Relaxed structures from a DFT study of RuO(cymene) adsorbed on Ru(0001)

They can include metastable forms and reference structures, such as a clean host or a free molecule. Learned potentials proposed many of the starting structures, and made any amorphous part.

A slab (C10H14ORu101), relaxed in rev-vdW-DF2 with the first 50 atoms held:
126
Lattice="13.5531 0 0 -6.7765 11.7373 0 0 0 25" pbc="T T F"
Ru 0 1.565 6
Ru 2.711 1.565 6
Ru 5.421 1.565 6
Ru 8.132 1.565 6
Ru 10.842 1.565 6
Ru -1.355 3.912 6
Ru 1.355 3.912 6
Ru 4.066 3.912 6
Ru 6.777 3.912 6
Ru 9.487 3.912 6
Ru -2.711 6.26 6
Ru 0 6.26 6
Ru 2.711 6.26 6
Ru 5.421 6.26 6
Ru 8.132 6.26 6
Ru -4.066 8.607 6
Ru -1.355 8.607 6
Ru 1.355 8.607 6
Ru 4.066 8.607 6
Ru 6.776 8.607 6
Ru -5.421 10.955 6
Ru -2.711 10.955 6
Ru 0 10.955 6
Ru 2.711 10.955 6
Ru 5.421 10.955 6
Ru 1.355 0.782 8.138
Ru 4.066 0.782 8.138
Ru 6.777 0.782 8.138
Ru 9.487 0.782 8.138
Ru 12.198 0.782 8.138
Ru 0 3.13 8.138
Ru 2.711 3.13 8.138
Ru 5.421 3.13 8.138
Ru 8.132 3.13 8.138
Ru 10.843 3.13 8.138
Ru -1.355 5.477 8.138
Ru 1.355 5.477 8.138
Ru 4.066 5.477 8.138
Ru 6.777 5.477 8.138
Ru 9.487 5.477 8.138
Ru -2.711 7.825 8.138
Ru 0 7.825 8.138
Ru 2.711 7.825 8.138
Ru 5.421 7.825 8.138
Ru 8.132 7.825 8.138
Ru -4.066 10.172 8.138
Ru -1.355 10.172 8.138
Ru 1.355 10.172 8.138
Ru 4.066 10.172 8.138
Ru 6.777 10.172 8.138
Ru -0.003 1.565 10.271
Ru 2.706 1.568 10.278
Ru 5.415 1.558 10.27
Ru 8.128 1.572 10.279
Ru 10.845 1.564 10.273
Ru -1.355 3.91 10.275
Ru 1.356 3.91 10.284
Ru 4.067 3.908 10.279
Ru 6.778 3.918 10.254
Ru 9.482 3.915 10.286
Ru -2.711 6.26 10.274
Ru -0.008 6.263 10.279
Ru 2.698 6.264 10.256
Ru 5.43 6.26 10.279
Ru 8.127 6.263 10.277
Ru -4.071 8.605 10.279
Ru -1.359 8.608 10.274
Ru 1.35 8.614 10.273
Ru 4.062 8.611 10.268
Ru 6.778 8.612 10.271
Ru -5.421 10.956 10.276
Ru -2.714 10.951 10.276
Ru 0.002 10.956 10.272
Ru 2.709 10.954 10.277
Ru 5.42 10.955 10.278
Ru 1.351 0.788 12.338
Ru 4.066 0.759 12.337
Ru 6.78 0.763 12.334
Ru 9.493 0.782 12.338
Ru 12.2 0.779 12.343
Ru -0.003 3.128 12.34
Ru 8.166 3.11 12.343
Ru 10.848 3.128 12.341
Ru -1.363 5.468 12.344
Ru 1.319 5.489 12.337
Ru 9.514 5.483 12.339
Ru -2.718 7.829 12.341
Ru -0.001 7.831 12.34
Ru 2.711 7.823 12.337
Ru 5.419 7.844 12.341
Ru 8.111 7.802 12.342
Ru -4.072 10.167 12.343
Ru -1.359 10.177 12.34
Ru 1.349 10.181 12.345
Ru 4.062 10.171 12.342
Ru 6.781 10.178 12.345
Ru 2.693 3.126 12.371
Ru 5.428 3.081 12.405
Ru 6.74 5.496 12.424
Ru 4.034 5.588 12.369
O 6.201 4.189 13.894
Ru 4.224 4.123 14.444
H 3.469 0.776 14.864
H 1.693 2.598 15.068
H 1.446 5.069 15.159
H 2.584 7.3 15.376
H 5.906 0.956 15.466
C 2.498 3.193 15.507
C 2.353 4.609 15.565
C 3.767 1.03 15.911
H -1.59 11.139 15.925
C 3.667 2.535 16.011
C 5.172 0.48 16.137
C 3.376 5.437 16.114
C 3.212 6.923 16.199
H 4.182 7.436 16.153
C 4.694 3.362 16.527
H 1.719 0.709 16.636
C 4.555 4.784 16.558
H -4.02 11.004 16.675
C 2.741 0.355 16.834
H 5.645 2.923 16.827
H 5.403 5.39 16.884
H 2.722 7.196 17.149
H 5.5 0.623 17.179
H 2.977 0.555 17.891

A slab (C10H14ORu101), relaxed in rev-vdW-DF2 with the first 50 atoms held:
126
Lattice="13.5531 0 0 -6.7765 11.7373 0 0 0 25" pbc="T T F"
Ru 0 1.565 6
Ru 2.711 1.565 6
Ru 5.421 1.565 6
Ru 8.132 1.565 6
Ru 10.842 1.565 6
Ru -1.355 3.912 6
Ru 1.355 3.912 6
Ru 4.066 3.912 6
Ru 6.777 3.912 6
Ru 9.487 3.912 6
Ru -2.711 6.26 6
Ru 0 6.26 6
Ru 2.711 6.26 6
Ru 5.421 6.26 6
Ru 8.132 6.26 6
Ru -4.066 8.607 6
Ru -1.355 8.607 6
Ru 1.355 8.607 6
Ru 4.066 8.607 6
Ru 6.776 8.607 6
Ru -5.421 10.955 6
Ru -2.711 10.955 6
Ru 0 10.955 6
Ru 2.711 10.955 6
Ru 5.421 10.955 6
Ru 1.355 0.782 8.138
Ru 4.066 0.782 8.138
Ru 6.777 0.782 8.138
Ru 9.487 0.782 8.138
Ru 12.198 0.782 8.138
Ru 0 3.13 8.138
Ru 2.711 3.13 8.138
Ru 5.421 3.13 8.138
Ru 8.132 3.13 8.138
Ru 10.843 3.13 8.138
Ru -1.355 5.477 8.138
Ru 1.355 5.477 8.138
Ru 4.066 5.477 8.138
Ru 6.777 5.477 8.138
Ru 9.487 5.477 8.138
Ru -2.711 7.825 8.138
Ru 0 7.825 8.138
Ru 2.711 7.825 8.138
Ru 5.421 7.825 8.138
Ru 8.132 7.825 8.138
Ru -4.066 10.172 8.138
Ru -1.355 10.172 8.138
Ru 1.355 10.172 8.138
Ru 4.066 10.172 8.138
Ru 6.777 10.172 8.138
Ru 4.065 3.896 10.239
Ru 4.065 8.619 10.236
Ru 0.001 1.567 10.276
Ru 2.706 1.565 10.274
Ru 5.424 1.566 10.275
Ru 8.13 1.568 10.275
Ru 10.842 1.574 10.269
Ru -1.356 3.912 10.277
Ru 1.356 3.914 10.277
Ru 6.775 3.914 10.276
Ru 9.487 3.912 10.275
Ru -2.711 6.26 10.277
Ru -0.001 6.261 10.273
Ru 2.714 6.272 10.292
Ru 5.42 6.271 10.293
Ru 8.133 6.262 10.273
Ru -4.064 8.606 10.278
Ru -1.359 8.606 10.278
Ru 1.352 8.607 10.27
Ru 6.776 8.605 10.271
Ru -5.417 10.958 10.273
Ru -2.712 10.955 10.275
Ru -0.006 10.959 10.272
Ru 2.719 10.956 10.288
Ru 5.411 10.955 10.288
Ru 1.351 0.789 12.343
Ru 4.066 0.787 12.339
Ru 6.782 0.789 12.343
Ru 9.495 0.781 12.339
Ru 12.193 0.78 12.339
Ru 0.005 3.131 12.343
Ru 2.712 3.126 12.331
Ru 5.422 3.126 12.332
Ru 8.127 3.129 12.344
Ru 10.842 3.138 12.344
Ru -1.355 5.474 12.342
Ru 1.35 5.484 12.349
Ru 6.79 5.478 12.349
Ru 9.493 5.472 12.34
Ru -2.711 7.825 12.346
Ru 0.005 7.826 12.342
Ru 8.124 7.827 12.344
Ru -4.067 10.168 12.34
Ru -1.353 10.17 12.34
Ru 1.305 10.199 12.33
Ru 6.823 10.199 12.331
Ru 4.068 5.444 12.353
Ru 2.643 7.782 12.422
Ru 5.488 7.773 12.429
Ru 4.064 10.27 12.399
O 4.063 8.593 13.625
Ru 4.042 6.806 14.593
H 7.168 5.322 15.013
H 5.03 4.068 15.248
H 7.453 7.821 15.258
H 2.561 4.34 15.36
H 0.625 5.904 15.544
C 4.615 4.979 15.688
C 3.202 5.134 15.751
H 8.862 6.886 15.799
C 6.994 5.814 15.996
C 7.806 7.105 16.019
C 5.499 6.02 16.106
H 0.822 7.533 16.234
C 2.61 6.327 16.267
C 1.121 6.481 16.338
C 4.905 7.221 16.594
C 3.49 7.362 16.685
H 5.54 8.071 16.847
H 6.934 3.878 17.028
H 8.543 4.638 16.962
H 7.767 7.595 17.006
H 3.068 8.321 16.995
C 7.468 4.837 17.084
H 0.751 6.113 17.31
H 7.309 5.263 18.087

A slab (C10H14ORu101), relaxed in rev-vdW-DF2 with the first 50 atoms held:
126
Lattice="13.5531 0 0 -6.7765 11.7373 0 0 0 25" pbc="T T F"
Ru 0 1.565 6
Ru 2.711 1.565 6
Ru 5.421 1.565 6
Ru 8.132 1.565 6
Ru 10.842 1.565 6
Ru -1.355 3.912 6
Ru 1.355 3.912 6
Ru 4.066 3.912 6
Ru 6.777 3.912 6
Ru 9.487 3.912 6
Ru -2.711 6.26 6
Ru 0 6.26 6
Ru 2.711 6.26 6
Ru 5.421 6.26 6
Ru 8.132 6.26 6
Ru -4.066 8.607 6
Ru -1.355 8.607 6
Ru 1.355 8.607 6
Ru 4.066 8.607 6
Ru 6.776 8.607 6
Ru -5.421 10.955 6
Ru -2.711 10.955 6
Ru 0 10.955 6
Ru 2.711 10.955 6
Ru 5.421 10.955 6
Ru 1.355 0.782 8.138
Ru 4.066 0.782 8.138
Ru 6.777 0.782 8.138
Ru 9.487 0.782 8.138
Ru 12.198 0.782 8.138
Ru 0 3.13 8.138
Ru 2.711 3.13 8.138
Ru 5.421 3.13 8.138
Ru 8.132 3.13 8.138
Ru 10.843 3.13 8.138
Ru -1.355 5.477 8.138
Ru 1.355 5.477 8.138
Ru 4.066 5.477 8.138
Ru 6.777 5.477 8.138
Ru 9.487 5.477 8.138
Ru -2.711 7.825 8.138
Ru 0 7.825 8.138
Ru 2.711 7.825 8.138
Ru 5.421 7.825 8.138
Ru 8.132 7.825 8.138
Ru -4.066 10.172 8.138
Ru -1.355 10.172 8.138
Ru 1.355 10.172 8.138
Ru 4.066 10.172 8.138
Ru 6.777 10.172 8.138
Ru -0.003 1.562 10.272
Ru 2.709 1.565 10.276
Ru 5.42 1.568 10.276
Ru 8.131 1.565 10.278
Ru 10.842 1.57 10.277
Ru -1.357 3.913 10.274
Ru 1.354 3.912 10.276
Ru 4.066 3.911 10.271
Ru 6.778 3.91 10.28
Ru 9.491 3.912 10.278
Ru -2.716 6.261 10.273
Ru -0.002 6.26 10.275
Ru 2.705 6.258 10.264
Ru 5.421 6.253 10.267
Ru 8.13 6.265 10.277
Ru -4.063 8.607 10.266
Ru -1.357 8.607 10.276
Ru 1.352 8.608 10.271
Ru 4.059 8.611 10.268
Ru 6.779 8.611 10.277
Ru -5.418 10.957 10.265
Ru -2.709 10.956 10.278
Ru 0.003 10.953 10.275
Ru 2.708 10.957 10.282
Ru 5.422 10.952 10.276
Ru 1.349 0.824 12.342
Ru 4.057 0.78 12.334
Ru 6.779 0.783 12.342
Ru 9.486 0.786 12.344
Ru 12.209 0.772 12.338
Ru 0 3.126 12.34
Ru 2.714 3.127 12.343
Ru 5.417 3.132 12.343
Ru 8.135 3.125 12.342
Ru 10.842 3.13 12.345
Ru -1.359 5.48 12.341
Ru 1.354 5.476 12.34
Ru 4.058 5.475 12.331
Ru 6.78 5.466 12.341
Ru 9.484 5.495 12.339
Ru -2.674 7.798 12.342
Ru -0.004 7.828 12.343
Ru 2.704 7.821 12.331
Ru 5.333 7.773 12.349
Ru -1.361 10.168 12.335
Ru 1.358 10.167 12.344
Ru 4.061 10.179 12.341
Ru -4.013 10.201 12.375
Ru 8.143 7.785 12.452
Ru 6.742 10.217 12.451
O -5.423 9.395 13.761
Ru 6.514 8.486 14.531
H 6.793 5.025 14.946
H 4.616 6.238 15.159
H 9.09 6.011 15.294
H 3.606 8.504 15.271
H 3.957 10.963 15.512
C 5.191 7.053 15.608
C 4.611 8.35 15.671
H 8.955 4.32 15.816
C 7.093 5.409 15.948
C 8.614 5.344 16.032
C 6.523 6.806 16.051
C 5.328 9.457 16.215
H 5.458 11.61 16.219
C 4.704 10.816 16.306
C 7.254 7.921 16.552
C 6.66 9.215 16.643
H 8.305 7.802 16.818
H 6.79 3.463 16.864
H 5.339 4.492 16.897
C 6.434 4.496 16.994
H 8.98 5.612 17.037
H 7.273 10.06 16.966
H 4.194 10.93 17.278
H 6.689 4.823 18.015

A slab (C10H14ORu101), relaxed in rev-vdW-DF2 with the first 50 atoms held:
126
Lattice="13.5531 0 0 -6.7765 11.7373 0 0 0 25" pbc="T T F"
Ru 0 1.565 6
Ru 2.711 1.565 6
Ru 5.421 1.565 6
Ru 8.132 1.565 6
Ru 10.842 1.565 6
Ru -1.355 3.912 6
Ru 1.355 3.912 6
Ru 4.066 3.912 6
Ru 6.777 3.912 6
Ru 9.487 3.912 6
Ru -2.711 6.26 6
Ru 0 6.26 6
Ru 2.711 6.26 6
Ru 5.421 6.26 6
Ru 8.132 6.26 6
Ru -4.066 8.607 6
Ru -1.355 8.607 6
Ru 1.355 8.607 6
Ru 4.066 8.607 6
Ru 6.776 8.607 6
Ru -5.421 10.955 6
Ru -2.711 10.955 6
Ru 0 10.955 6
Ru 2.711 10.955 6
Ru 5.421 10.955 6
Ru 1.355 0.782 8.138
Ru 4.066 0.782 8.138
Ru 6.777 0.782 8.138
Ru 9.487 0.782 8.138
Ru 12.198 0.782 8.138
Ru 0 3.13 8.138
Ru 2.711 3.13 8.138
Ru 5.421 3.13 8.138
Ru 8.132 3.13 8.138
Ru 10.843 3.13 8.138
Ru -1.355 5.477 8.138
Ru 1.355 5.477 8.138
Ru 4.066 5.477 8.138
Ru 6.777 5.477 8.138
Ru 9.487 5.477 8.138
Ru -2.711 7.825 8.138
Ru 0 7.825 8.138
Ru 2.711 7.825 8.138
Ru 5.421 7.825 8.138
Ru 8.132 7.825 8.138
Ru -4.066 10.172 8.138
Ru -1.355 10.172 8.138
Ru 1.355 10.172 8.138
Ru 4.066 10.172 8.138
Ru 6.777 10.172 8.138
Ru 8.131 1.548 10.239
Ru 8.129 6.271 10.236
Ru 0 1.564 10.276
Ru 2.709 1.564 10.276
Ru 5.422 1.566 10.276
Ru 10.841 1.567 10.277
Ru -1.356 3.915 10.274
Ru 1.355 3.913 10.277
Ru 4.064 3.914 10.272
Ru 6.779 3.924 10.293
Ru 9.485 3.923 10.293
Ru -2.71 6.258 10.269
Ru 0.002 6.258 10.278
Ru 2.707 6.259 10.277
Ru 5.419 6.259 10.272
Ru -4.076 8.608 10.288
Ru -1.351 8.611 10.273
Ru 1.354 8.607 10.275
Ru 4.059 8.611 10.272
Ru 6.784 8.609 10.288
Ru -5.422 10.963 10.269
Ru -2.71 10.956 10.275
Ru -0.004 10.955 10.275
Ru 2.713 10.956 10.275
Ru 5.42 10.958 10.275
Ru 1.356 0.791 12.344
Ru 4.069 0.781 12.342
Ru 6.779 0.777 12.331
Ru 9.488 0.78 12.332
Ru 12.191 0.783 12.345
Ru 0.002 3.126 12.342
Ru 2.706 3.125 12.339
Ru 5.412 3.131 12.348
Ru -1.362 5.477 12.344
Ru 1.354 5.477 12.346
Ru 4.072 5.48 12.342
Ru -2.664 7.849 12.33
Ru -0.001 7.82 12.341
Ru 2.713 7.822 12.34
Ru 5.371 7.854 12.331
Ru -4.072 10.169 12.339
Ru -1.36 10.179 12.343
Ru 1.355 10.177 12.339
Ru 4.072 10.178 12.343
Ru 6.784 10.171 12.339
Ru 8.128 3.097 12.354
Ru 10.852 3.135 12.351
Ru 6.714 5.432 12.424
Ru 9.56 5.428 12.427
Ru 8.13 7.922 12.399
O 8.139 6.245 13.626
Ru 8.139 4.458 14.594
H 5.054 2.929 14.902
H 7.219 1.688 15.225
H 4.666 5.394 15.263
H 9.675 2.038 15.385
H -1.998 3.67 15.607
C 7.596 2.611 15.674
H 3.286 4.384 15.739
C 9.001 2.81 15.765
C 5.188 3.374 15.916
C 4.328 4.632 15.986
C 6.672 3.624 16.07
C 9.546 4.019 16.299
H -2.257 5.279 16.323
C 11.028 4.217 16.402
C 7.218 4.843 16.573
C 8.626 5.023 16.703
H 5.299 1.389 16.847
H 3.661 2.077 16.754
H 6.553 5.672 16.815
C 4.719 2.32 16.931
H 4.337 5.076 16.995
H 9.011 5.993 17.027
H -2.163 3.842 17.373
H 4.819 2.697 17.961
